Relaxed structures from a DFT study of the reaction O-H* + AlCl3 → O-AlCl2* + HCl (first ligand exchange) on Ge(100)-(2×1), with one OH and one H on each dimer, and every OH on the same side of the row

They can include metastable forms and reference structures, such as a clean host or a free molecule. Learned potentials proposed many of the starting structures, and made any amorphous part.

A slab (AlCl3Ge56H24O4), relaxed in r2SCAN+rVV10 with the first 32 atoms held:
88
Lattice="11.3135 0 0 0 11.3135 0 0 0 27.5" pbc="T T F"
H 3.679 0.85 6.012
H 9.329 0.845 6
H 4.81 1.982 6.005
H 10.466 1.981 6.005
H 0.845 3.673 6
H 6.507 3.678 6.011
H 1.98 4.81 6.005
H 7.639 4.811 6.005
H 3.673 6.502 6
H 9.335 6.507 6.012
H 4.809 7.637 6.005
H 10.467 7.639 6.005
H 0.85 9.335 6.012
H 6.502 9.33 6
H 1.982 10.467 6.005
H 7.637 10.466 6.005
Ge 2.828 0 6.94
Ge 8.485 0 6.94
Ge 0 2.828 6.94
Ge 5.657 2.828 6.94
Ge 2.828 5.657 6.94
Ge 8.485 5.657 6.94
Ge 0 8.485 6.94
Ge 5.657 8.485 6.94
Ge 1.414 1.414 8.354
Ge 7.071 1.414 8.354
Ge 4.243 4.243 8.354
Ge 9.899 4.243 8.354
Ge 1.414 7.071 8.354
Ge 7.071 7.071 8.354
Ge 4.243 9.899 8.354
Ge 9.899 9.899 8.354
Ge 11.294 0.025 9.762
Ge 2.803 2.846 9.763
Ge 8.511 2.823 9.762
Ge 0.014 5.621 9.755
Ge 5.64 5.679 9.764
Ge 2.862 8.472 9.758
Ge 8.46 8.505 9.761
Ge 5.663 11.289 9.758
Ge 4.229 1.405 11.099
Ge 7.089 4.264 11.104
Ge 9.88 7.042 11.079
Ge 1.443 9.923 11.086
Ge 7.052 9.894 11.245
Ge 9.909 1.432 11.25
Ge 1.397 4.227 11.254
Ge 4.251 7.078 11.253
Ge 5.694 2.798 12.421
Ge 0.055 8.428 12.372
Ge 2.803 0.035 12.521
Ge 8.473 5.682 12.525
Ge 8.463 0.022 12.661
Ge 2.827 5.645 12.671
Ge 5.652 8.493 12.739
Ge 11.299 2.836 12.756
Ge 9.976 9.787 13.811
Ge 4.334 4.153 13.902
Ge 7.003 1.484 14.022
Ge 1.352 7.117 13.989
Ge 4.164 9.989 14.036
Ge 1.474 1.393 14.136
Ge 9.802 4.315 14.065
Ge 7.116 7.026 14.114
Ge 0.51 10.665 15.113
Ge 9.115 8 15.21
Ge 5.157 0.514 15.302
Ge 3.451 2.354 15.284
Ge 7.936 3.343 15.31
Ge 6.131 5.09 15.266
Ge 10.825 6.166 15.288
Ge 2.324 8.954 15.27
H 5.551 0.155 16.74
H 11.2 5.871 16.746
H 2.604 8.611 16.736
H 8.257 2.962 16.757
O 9.063 8.928 16.795
O 11.007 10.842 16.824
O 3.356 3.188 16.868
O 5.544 5.498 16.902
H 10.272 10.184 16.951
Cl 11.238 2.642 17.192
H 4.856 4.864 17.16
H 2.982 2.607 17.547
H 8.781 8.42 17.563
Al 0.217 0.718 18.078
Cl 2.336 0.37 18.19
Cl 10.406 0.299 19.796

A slab (AlCl3Ge56H24O4), relaxed in r2SCAN+rVV10 with the first 32 atoms held:
88
Lattice="11.3135 0 0 0 11.3135 0 0 0 27.5" pbc="T T F"
H 3.679 0.85 6.012
H 9.329 0.845 6
H 4.81 1.982 6.005
H 10.466 1.981 6.005
H 0.845 3.673 6
H 6.507 3.678 6.012
H 1.98 4.81 6.005
H 7.639 4.811 6.005
H 3.673 6.502 6
H 9.335 6.507 6.012
H 4.809 7.637 6.005
H 10.467 7.639 6.005
H 0.85 9.335 6.012
H 6.502 9.33 6
H 1.982 10.467 6.005
H 7.637 10.466 6.005
Ge 2.828 0 6.94
Ge 8.485 0 6.94
Ge 0 2.828 6.94
Ge 5.657 2.828 6.94
Ge 2.828 5.657 6.94
Ge 8.485 5.657 6.94
Ge 0 8.485 6.94
Ge 5.657 8.485 6.94
Ge 1.414 1.414 8.354
Ge 7.071 1.414 8.354
Ge 4.243 4.243 8.354
Ge 9.899 4.243 8.354
Ge 1.414 7.071 8.354
Ge 7.071 7.071 8.354
Ge 4.243 9.899 8.354
Ge 9.899 9.899 8.354
Ge 11.295 0.025 9.763
Ge 2.803 2.847 9.764
Ge 8.511 2.824 9.762
Ge 0.014 5.621 9.755
Ge 5.64 5.679 9.764
Ge 2.862 8.472 9.758
Ge 8.46 8.505 9.761
Ge 5.662 11.29 9.758
Ge 4.23 1.406 11.098
Ge 7.089 4.264 11.105
Ge 9.88 7.042 11.08
Ge 1.445 9.923 11.087
Ge 9.91 1.434 11.249
Ge 7.051 9.894 11.244
Ge 1.397 4.228 11.255
Ge 4.25 7.078 11.254
Ge 5.694 2.798 12.422
Ge 0.056 8.427 12.372
Ge 2.804 0.036 12.522
Ge 8.474 5.681 12.526
Ge 8.463 0.024 12.657
Ge 2.826 5.647 12.674
Ge 5.65 8.494 12.739
Ge 11.3 2.838 12.757
Ge 9.976 9.789 13.805
Ge 4.333 4.153 13.904
Ge 7.004 1.483 14.021
Ge 1.352 7.121 13.994
Ge 4.163 9.99 14.039
Ge 1.476 1.394 14.137
Ge 9.803 4.318 14.07
Ge 7.114 7.026 14.113
Ge 0.506 10.67 15.111
Ge 9.109 8.008 15.206
Ge 5.161 0.513 15.306
Ge 3.453 2.353 15.286
Ge 7.935 3.343 15.312
Ge 6.13 5.089 15.265
Ge 10.821 6.173 15.294
Ge 2.321 8.961 15.276
H 5.562 0.157 16.743
H 2.591 8.629 16.746
H 8.243 2.963 16.762
H 11.193 5.884 16.753
O 9.046 8.946 16.785
O 10.993 10.852 16.817
O 3.359 3.181 16.873
O 5.54 5.495 16.901
H 10.254 10.199 16.94
Cl 11.229 2.659 17.139
H 4.853 4.861 17.158
H 2.987 2.597 17.551
H 8.756 8.444 17.554
Al 0.177 0.748 18.063
Cl 2.289 0.393 18.238
Cl 10.304 0.368 19.75

A slab (AlCl3Ge56H24O4), relaxed in r2SCAN+rVV10 with the first 32 atoms held:
88
Lattice="11.3135 0 0 0 11.3135 0 0 0 27.5" pbc="T T F"
H 3.679 0.85 6.012
H 9.329 0.845 6
H 4.81 1.982 6.005
H 10.466 1.981 6.005
H 0.845 3.673 6
H 6.507 3.678 6.011
H 1.98 4.81 6.005
H 7.639 4.811 6.005
H 3.673 6.502 6
H 9.335 6.507 6.012
H 4.809 7.637 6.005
H 10.467 7.639 6.005
H 0.85 9.335 6.012
H 6.502 9.33 6
H 1.982 10.467 6.005
H 7.637 10.466 6.005
Ge 2.828 0 6.94
Ge 8.485 0 6.94
Ge 0 2.828 6.94
Ge 5.657 2.828 6.94
Ge 2.828 5.657 6.94
Ge 8.485 5.657 6.94
Ge 0 8.485 6.94
Ge 5.657 8.485 6.94
Ge 1.414 1.414 8.354
Ge 7.071 1.414 8.354
Ge 4.243 4.243 8.354
Ge 9.899 4.243 8.354
Ge 1.414 7.071 8.354
Ge 7.071 7.071 8.354
Ge 4.243 9.899 8.354
Ge 9.899 9.899 8.354
Ge 11.292 0.021 9.765
Ge 2.806 2.848 9.759
Ge 8.507 2.8 9.762
Ge 0.026 5.635 9.756
Ge 5.637 5.675 9.759
Ge 2.838 8.469 9.764
Ge 8.465 8.511 9.757
Ge 5.678 11.302 9.761
Ge 4.248 1.428 11.097
Ge 7.068 4.231 11.086
Ge 9.906 7.075 11.078
Ge 1.404 9.902 11.111
Ge 1.405 4.229 11.249
Ge 4.234 7.067 11.239
Ge 7.086 9.921 11.245
Ge 9.901 1.406 11.263
Ge 8.518 5.629 12.421
Ge 2.839 0.005 12.464
Ge 5.66 2.833 12.481
Ge 11.287 8.49 12.484
Ge 8.484 0.015 12.744
Ge 11.302 2.825 12.727
Ge 2.822 5.639 12.691
Ge 5.665 8.496 12.659
Ge 7.157 6.999 13.898
Ge 1.508 1.364 14.032
Ge 7.003 1.51 14.047
Ge 4.292 4.173 14.026
Ge 9.817 4.313 14.031
Ge 1.322 7.103 13.985
Ge 4.218 9.983 13.988
Ge 9.918 9.802 14.084
Ge 0.637 10.675 15.132
Ge 6.199 5.186 15.189
Ge 2.394 8.919 15.205
Ge 5.171 0.501 15.299
Ge 3.405 2.268 15.303
Ge 7.933 3.396 15.288
Ge 10.796 6.16 15.287
Ge 8.969 7.876 15.282
H 5.509 0.106 16.74
H 11.181 5.814 16.73
H 2.666 8.648 16.698
H 8.226 3.133 16.763
O 5.942 5.941 16.811
O 8.404 8.184 16.945
O 3.112 2.687 17.014
O 0.413 11.002 17.022
Cl 8.673 0.25 17.074
Cl 11.166 2.74 17.124
H 7.659 7.6 17.149
H 2.166 2.778 17.203
H 5.554 5.333 17.45
H 0.942 10.418 17.578
Al 10.561 0.81 17.858
Cl 10.904 0.499 19.902

A slab (AlCl3Ge56H24O4), relaxed in r2SCAN+rVV10 with the first 32 atoms held:
88
Lattice="11.3135 0 0 0 11.3135 0 0 0 27.5" pbc="T T F"
H 3.678 0.85 6.012
H 9.329 0.845 6
H 4.81 1.982 6.005
H 10.466 1.981 6.005
H 0.845 3.673 6
H 6.507 3.678 6.011
H 1.98 4.81 6.005
H 7.639 4.81 6.005
H 3.673 6.502 6
H 9.335 6.507 6.012
H 4.809 7.638 6.005
H 10.467 7.639 6.005
H 0.85 9.335 6.012
H 6.502 9.33 6
H 1.982 10.467 6.005
H 7.637 10.466 6.005
Ge 2.828 0 6.94
Ge 8.485 0 6.94
Ge 0 2.828 6.94
Ge 5.657 2.828 6.94
Ge 2.828 5.657 6.94
Ge 8.485 5.657 6.94
Ge 0 8.485 6.94
Ge 5.657 8.485 6.94
Ge 1.414 1.414 8.354
Ge 7.071 1.414 8.354
Ge 4.243 4.243 8.354
Ge 9.899 4.243 8.354
Ge 1.414 7.071 8.354
Ge 7.071 7.071 8.354
Ge 4.243 9.899 8.354
Ge 9.899 9.899 8.354
Ge 11.288 0.02 9.76
Ge 8.491 2.804 9.758
Ge 2.81 2.853 9.761
Ge 0.027 5.651 9.762
Ge 5.632 5.675 9.763
Ge 2.843 8.449 9.755
Ge 8.468 8.508 9.763
Ge 5.691 11.3 9.758
Ge 4.272 1.438 11.085
Ge 7.057 4.234 11.097
Ge 9.917 7.093 11.102
Ge 1.395 9.871 11.078
Ge 9.881 1.409 11.244
Ge 1.425 4.26 11.249
Ge 4.226 7.055 11.253
Ge 7.08 9.907 11.253
Ge 8.522 5.627 12.418
Ge 2.883 11.256 12.371
Ge 5.631 2.864 12.519
Ge 11.302 8.51 12.523
Ge 8.481 0.008 12.738
Ge 11.292 2.85 12.659
Ge 5.656 8.474 12.67
Ge 2.814 5.664 12.755
Ge 1.491 1.302 13.81
Ge 7.163 6.982 13.901
Ge 6.993 1.504 14.033
Ge 9.831 4.313 14.017
Ge 4.181 9.946 13.986
Ge 4.303 4.221 14.136
Ge 1.317 7.144 14.062
Ge 9.945 9.854 14.113
Ge 3.34 2.179 15.111
Ge 0.631 10.827 15.209
Ge 5.155 0.468 15.268
Ge 7.987 3.342 15.299
Ge 6.281 5.182 15.282
Ge 10.766 6.17 15.307
Ge 8.961 7.917 15.263
Ge 2.342 8.993 15.285
H 5.434 0.126 16.734
H 8.382 2.983 16.736
H 2.717 8.699 16.742
O 0.584 0.438 16.796
O 2.525 2.357 16.823
H 11.087 5.787 16.753
O 6.189 6.015 16.867
O 8.374 8.326 16.899
H 1.793 1.697 16.953
Cl 2.756 5.471 17.18
H 7.688 7.691 17.159
H 5.818 5.431 17.546
H 0.303 11.241 17.564
Al 3.048 3.551 18.074
Cl 5.166 3.202 18.191
Cl 1.922 3.14 19.793

A slab (AlCl2Ge56H23O4), relaxed in r2SCAN+rVV10 with the first 32 atoms held:
86
Lattice="11.3135 0 0 0 11.3135 0 0 0 27.5" pbc="T T F"
H 3.679 0.85 6.012
H 9.329 0.845 6
H 4.81 1.982 6.005
H 10.466 1.981 6.005
H 0.845 3.673 6
H 6.507 3.678 6.012
H 1.98 4.81 6.005
H 7.639 4.811 6.005
H 3.673 6.502 6
H 9.335 6.507 6.012
H 4.809 7.637 6.005
H 10.467 7.639 6.005
H 0.85 9.335 6.012
H 6.502 9.33 6
H 1.982 10.467 6.005
H 7.637 10.466 6.005
Ge 2.828 0 6.94
Ge 8.485 0 6.94
Ge 0 2.828 6.94
Ge 5.657 2.828 6.94
Ge 2.828 5.657 6.94
Ge 8.485 5.657 6.94
Ge 0 8.485 6.94
Ge 5.657 8.485 6.94
Ge 1.414 1.414 8.354
Ge 7.071 1.414 8.354
Ge 4.243 4.243 8.354
Ge 9.899 4.243 8.354
Ge 1.414 7.071 8.354
Ge 7.071 7.071 8.354
Ge 4.243 9.899 8.354
Ge 9.899 9.899 8.354
Ge 11.295 0.015 9.761
Ge 2.811 2.85 9.759
Ge 8.502 2.795 9.758
Ge 0.029 5.644 9.759
Ge 5.634 5.681 9.758
Ge 2.835 8.466 9.765
Ge 8.461 8.509 9.759
Ge 5.68 11.303 9.764
Ge 4.246 1.425 11.101
Ge 7.062 4.231 11.079
Ge 9.915 7.091 11.085
Ge 1.398 9.893 11.113
Ge 9.889 1.391 11.249
Ge 1.427 4.249 11.245
Ge 4.239 7.075 11.246
Ge 7.068 9.902 11.251
Ge 8.523 5.623 12.403
Ge 5.646 2.855 12.49
Ge 11.278 8.508 12.514
Ge 2.865 11.281 12.45
Ge 0.009 2.814 12.662
Ge 2.832 5.675 12.717
Ge 5.64 8.498 12.7
Ge 8.481 11.291 12.732
Ge 1.499 1.334 13.931
Ge 7.193 7.01 13.897
Ge 6.978 1.471 14
Ge 9.868 4.301 13.969
Ge 1.343 7.156 14.011
Ge 4.284 4.191 14.083
Ge 9.926 9.822 14.133
Ge 4.176 9.968 14.062
Ge 6.323 5.106 15.133
Ge 8.035 3.292 15.222
Ge 0.572 10.819 15.242
Ge 5.135 0.535 15.3
Ge 3.325 2.27 15.261
Ge 10.844 6.122 15.261
Ge 9.018 7.824 15.308
Ge 2.295 9.002 15.292
H 8.344 3.01 16.701
H 11.195 5.724 16.7
H 5.518 0.245 16.751
H 2.581 8.638 16.75
O 0.365 0.252 16.873
O 2.811 2.743 16.909
O 6.324 5.761 16.942
O 8.446 7.855 16.969
H 2.131 2.137 17.234
Cl 5.406 8.716 17.223
H 0.045 10.943 17.535
H 6.116 5.1 17.615
Al 6.97 7.347 17.688
Cl 7.118 6.757 19.709

A slab (AlCl2Ge56H23O4), relaxed in r2SCAN+rVV10 with the first 32 atoms held:
86
Lattice="11.3135 0 0 0 11.3135 0 0 0 27.5" pbc="T T F"
H 3.679 0.85 6.012
H 9.329 0.845 6
H 4.81 1.982 6.005
H 10.466 1.981 6.005
H 0.845 3.673 6
H 6.507 3.678 6.012
H 1.98 4.81 6.005
H 7.639 4.811 6.005
H 3.673 6.502 6
H 9.335 6.507 6.012
H 4.809 7.637 6.005
H 10.467 7.639 6.005
H 0.85 9.335 6.012
H 6.502 9.33 6
H 1.982 10.467 6.005
H 7.637 10.466 6.005
Ge 2.828 0 6.94
Ge 8.485 0 6.94
Ge 0 2.828 6.94
Ge 5.657 2.828 6.94
Ge 2.828 5.657 6.94
Ge 8.485 5.657 6.94
Ge 0 8.485 6.94
Ge 5.657 8.485 6.94
Ge 1.414 1.414 8.354
Ge 7.071 1.414 8.354
Ge 4.243 4.243 8.354
Ge 9.899 4.243 8.354
Ge 1.414 7.071 8.354
Ge 7.071 7.071 8.354
Ge 4.243 9.899 8.354
Ge 9.899 9.899 8.354
Ge 11.29 0.024 9.76
Ge 8.495 2.803 9.764
Ge 2.806 2.851 9.759
Ge 0.023 5.649 9.763
Ge 5.634 5.674 9.759
Ge 2.838 8.457 9.758
Ge 8.47 8.505 9.76
Ge 5.689 11.3 9.761
Ge 4.254 1.428 11.088
Ge 7.059 4.238 11.1
Ge 9.913 7.09 11.104
Ge 1.394 9.884 11.087
Ge 1.412 4.243 11.247
Ge 4.226 7.052 11.242
Ge 7.092 9.91 11.246
Ge 9.898 1.417 11.252
Ge 8.53 5.619 12.433
Ge 2.859 11.277 12.407
Ge 5.628 2.851 12.504
Ge 11.29 8.523 12.514
Ge 5.663 8.471 12.647
Ge 8.511 0 12.731
Ge 11.305 2.843 12.702
Ge 2.805 5.651 12.726
Ge 1.467 1.283 13.908
Ge 7.164 6.994 13.895
Ge 7.018 1.504 13.997
Ge 1.316 7.138 14.016
Ge 4.181 9.92 13.965
Ge 4.287 4.207 14.116
Ge 9.843 4.322 14.056
Ge 9.972 9.865 14.135
Ge 3.382 2.14 15.137
Ge 5.201 0.435 15.213
Ge 6.262 5.176 15.233
Ge 7.968 3.344 15.288
Ge 10.772 6.211 15.305
Ge 8.954 7.939 15.259
Ge 2.36 8.948 15.261
Ge 0.652 10.767 15.321
H 5.487 0.128 16.693
H 8.252 2.983 16.749
H 2.77 8.592 16.696
H 11.15 5.905 16.754
O 6.073 5.956 16.856
O 8.337 8.321 16.892
O 0.63 0.024 16.98
O 2.76 2.101 16.964
Cl 11.152 3.091 17.121
H 7.643 7.69 17.131
H 3.466 2.068 17.622
H 5.897 5.332 17.567
Al 1.142 1.503 17.682
Cl 1.698 1.393 19.715

A slab (AlCl2Ge56H23O4), relaxed in r2SCAN+rVV10 with the first 32 atoms held:
86
Lattice="11.3135 0 0 0 11.3135 0 0 0 27.5" pbc="T T F"
H 3.679 0.85 6.012
H 9.329 0.845 6
H 4.81 1.982 6.005
H 10.466 1.981 6.005
H 0.845 3.673 6
H 6.507 3.678 6.012
H 1.98 4.81 6.005
H 7.639 4.811 6.005
H 3.673 6.502 6
H 9.335 6.507 6.012
H 4.809 7.637 6.005
H 10.467 7.639 6.005
H 0.85 9.335 6.012
H 6.502 9.33 6
H 1.982 10.467 6.005
H 7.637 10.466 6.005
Ge 2.828 0 6.94
Ge 8.485 0 6.94
Ge 0 2.828 6.94
Ge 5.657 2.828 6.94
Ge 2.828 5.657 6.94
Ge 8.485 5.657 6.94
Ge 0 8.485 6.94
Ge 5.657 8.485 6.94
Ge 1.414 1.414 8.354
Ge 7.071 1.414 8.354
Ge 4.243 4.243 8.354
Ge 9.899 4.243 8.354
Ge 1.414 7.071 8.354
Ge 7.071 7.071 8.354
Ge 4.243 9.899 8.354
Ge 9.899 9.899 8.354
Ge 11.288 0.021 9.762
Ge 8.492 2.804 9.761
Ge 2.809 2.853 9.76
Ge 0.022 5.652 9.761
Ge 5.633 5.677 9.764
Ge 2.842 8.454 9.756
Ge 8.467 8.506 9.764
Ge 5.694 11.296 9.757
Ge 4.267 1.428 11.078
Ge 7.06 4.237 11.102
Ge 9.913 7.09 11.108
Ge 1.396 9.874 11.083
Ge 9.879 1.407 11.25
Ge 1.42 4.26 11.243
Ge 4.232 7.065 11.253
Ge 7.08 9.903 11.257
Ge 8.519 5.628 12.438
Ge 2.883 11.259 12.38
Ge 5.639 2.844 12.507
Ge 11.294 8.516 12.519
Ge 11.3 2.846 12.66
Ge 2.81 5.674 12.736
Ge 5.655 8.48 12.69
Ge 8.485 11.307 12.744
Ge 1.474 1.284 13.817
Ge 7.165 6.986 13.933
Ge 6.987 1.488 14.034
Ge 9.849 4.313 14.025
Ge 1.324 7.161 14.049
Ge 4.165 9.947 14.008
Ge 4.3 4.214 14.095
Ge 9.962 9.855 14.122
Ge 3.312 2.199 15.106
Ge 5.136 0.481 15.283
Ge 8.009 3.316 15.289
Ge 6.286 5.138 15.26
Ge 10.791 6.168 15.312
Ge 8.98 7.921 15.282
Ge 2.316 9.01 15.305
Ge 0.6 10.85 15.274
H 8.367 2.973 16.742
H 11.16 5.772 16.747
H 2.723 8.655 16.741
H 5.429 0.164 16.754
O 0.406 0.329 16.818
O 2.457 2.466 16.8
O 6.069 5.853 16.908
O 8.391 8.33 16.917
H 7.698 7.71 17.183
H 2.912 3.103 17.365
H 6.148 5.199 17.611
Al 1.235 1.444 17.82
Cl 11.291 2.982 18.566
Cl 2.544 0.544 19.221

A slab (AlCl2Ge56H23O4), relaxed in r2SCAN+rVV10 with the first 32 atoms held:
86
Lattice="11.3135 0 0 0 11.3135 0 0 0 27.5" pbc="T T F"
H 3.678 0.85 6.012
H 9.329 0.845 6
H 4.81 1.982 6.005
H 10.466 1.981 6.005
H 0.845 3.673 6
H 6.507 3.678 6.011
H 1.98 4.81 6.005
H 7.639 4.81 6.005
H 3.673 6.502 6
H 9.335 6.507 6.012
H 4.809 7.638 6.005
H 10.467 7.639 6.005
H 0.85 9.335 6.012
H 6.502 9.33 6
H 1.982 10.467 6.005
H 7.637 10.466 6.005
Ge 2.828 0 6.94
Ge 8.485 0 6.94
Ge 0 2.828 6.94
Ge 5.657 2.828 6.94
Ge 2.828 5.657 6.94
Ge 8.485 5.657 6.94
Ge 0 8.485 6.94
Ge 5.657 8.485 6.94
Ge 1.414 1.414 8.354
Ge 7.071 1.414 8.354
Ge 4.243 4.243 8.354
Ge 9.899 4.243 8.354
Ge 1.414 7.071 8.354
Ge 7.071 7.071 8.354
Ge 4.243 9.899 8.354
Ge 9.899 9.899 8.354
Ge 11.289 0.024 9.759
Ge 2.81 2.843 9.761
Ge 8.509 2.818 9.763
Ge 0.018 5.623 9.758
Ge 5.64 5.678 9.759
Ge 2.857 8.472 9.759
Ge 8.462 8.509 9.758
Ge 5.663 11.294 9.765
Ge 4.227 1.408 11.113
Ge 7.075 4.253 11.101
Ge 9.892 7.059 11.078
Ge 1.431 9.92 11.084
Ge 1.404 4.219 11.248
Ge 4.256 7.078 11.244
Ge 7.069 9.904 11.245
Ge 9.896 1.416 11.251
Ge 0.04 8.451 12.402
Ge 2.794 0.022 12.513
Ge 5.693 2.796 12.451
Ge 8.476 5.682 12.489
Ge 8.469 0.013 12.701
Ge 11.31 2.805 12.732
Ge 2.838 5.641 12.66
Ge 5.661 8.503 12.715
Ge 4.327 4.163 13.931
Ge 10.022 9.837 13.895
Ge 9.809 4.3 14.001
Ge 1.384 7.128 13.968
Ge 4.173 9.984 14.01
Ge 1.441 1.336 14.131
Ge 7.006 1.483 14.062
Ge 7.113 7.02 14.079
Ge 9.152 7.934 15.131
Ge 3.4 2.334 15.241
Ge 10.864 6.123 15.224
Ge 5.124 0.517 15.292
Ge 7.963 3.366 15.3
Ge 6.155 5.1 15.258
Ge 2.36 8.949 15.259
Ge 0.536 10.65 15.306
H 11.174 5.843 16.703
H 2.711 8.552 16.698
H 5.408 0.153 16.751
H 8.343 3.08 16.752
O 3.187 3.076 16.873
O 5.649 5.579 16.907
O 9.148 8.59 16.938
O 11.279 10.677 16.968
Cl 8.242 0.236 17.205
H 4.975 4.971 17.239
H 2.863 2.453 17.532
H 8.928 7.934 17.612
Al 9.799 10.176 17.682
Cl 9.934 9.594 19.706

A slab (AlCl2Ge56H23O4), relaxed in r2SCAN+rVV10 with the first 32 atoms held:
86
Lattice="11.3135 0 0 0 11.3135 0 0 0 27.5" pbc="T T F"
H 3.679 0.85 6.012
H 9.329 0.845 6
H 4.81 1.982 6.005
H 10.466 1.981 6.005
H 0.845 3.673 6
H 6.507 3.678 6.012
H 1.98 4.81 6.005
H 7.639 4.811 6.005
H 3.673 6.502 6
H 9.335 6.507 6.012
H 4.809 7.637 6.005
H 10.467 7.639 6.005
H 0.85 9.335 6.012
H 6.502 9.33 6
H 1.982 10.467 6.005
H 7.637 10.466 6.005
Ge 2.828 0 6.94
Ge 8.485 0 6.94
Ge 0 2.828 6.94
Ge 5.657 2.828 6.94
Ge 2.828 5.657 6.94
Ge 8.485 5.657 6.94
Ge 0 8.485 6.94
Ge 5.657 8.485 6.94
Ge 1.414 1.414 8.354
Ge 7.071 1.414 8.354
Ge 4.243 4.243 8.354
Ge 9.899 4.243 8.354
Ge 1.414 7.071 8.354
Ge 7.071 7.071 8.354
Ge 4.243 9.899 8.354
Ge 9.899 9.899 8.354
Ge 11.295 0.015 9.761
Ge 2.812 2.849 9.759
Ge 8.502 2.794 9.758
Ge 0.029 5.644 9.759
Ge 5.635 5.68 9.758
Ge 2.835 8.466 9.765
Ge 8.461 8.509 9.759
Ge 5.681 11.302 9.763
Ge 4.248 1.425 11.1
Ge 7.063 4.231 11.079
Ge 9.915 7.091 11.085
Ge 1.399 9.893 11.112
Ge 9.889 1.39 11.249
Ge 1.427 4.248 11.244
Ge 4.241 7.076 11.244
Ge 7.069 9.902 11.253
Ge 8.524 5.623 12.403
Ge 2.867 11.279 12.448
Ge 5.647 2.854 12.491
Ge 11.277 8.509 12.514
Ge 0.008 2.813 12.66
Ge 2.833 5.675 12.712
Ge 5.641 8.498 12.701
Ge 8.482 11.291 12.735
Ge 1.5 1.334 13.925
Ge 7.195 7.011 13.898
Ge 6.98 1.473 14.004
Ge 9.868 4.299 13.969
Ge 1.345 7.155 14.005
Ge 4.283 4.192 14.08
Ge 9.927 9.821 14.138
Ge 4.179 9.969 14.062
Ge 6.32 5.108 15.13
Ge 8.032 3.299 15.228
Ge 0.578 10.819 15.24
Ge 5.132 0.54 15.301
Ge 3.323 2.271 15.256
Ge 10.849 6.119 15.257
Ge 9.024 7.818 15.311
Ge 2.299 8.999 15.29
H 8.332 3.032 16.711
H 11.2 5.724 16.697
H 2.588 8.632 16.747
H 5.505 0.262 16.756
O 0.377 0.259 16.87
O 2.801 2.732 16.905
O 6.315 5.758 16.939
O 8.461 7.831 16.976
H 2.12 2.121 17.219
Cl 5.434 8.725 17.208
H 0.068 10.951 17.538
H 6.097 5.099 17.61
Al 6.977 7.337 17.686
Cl 7.107 6.745 19.708
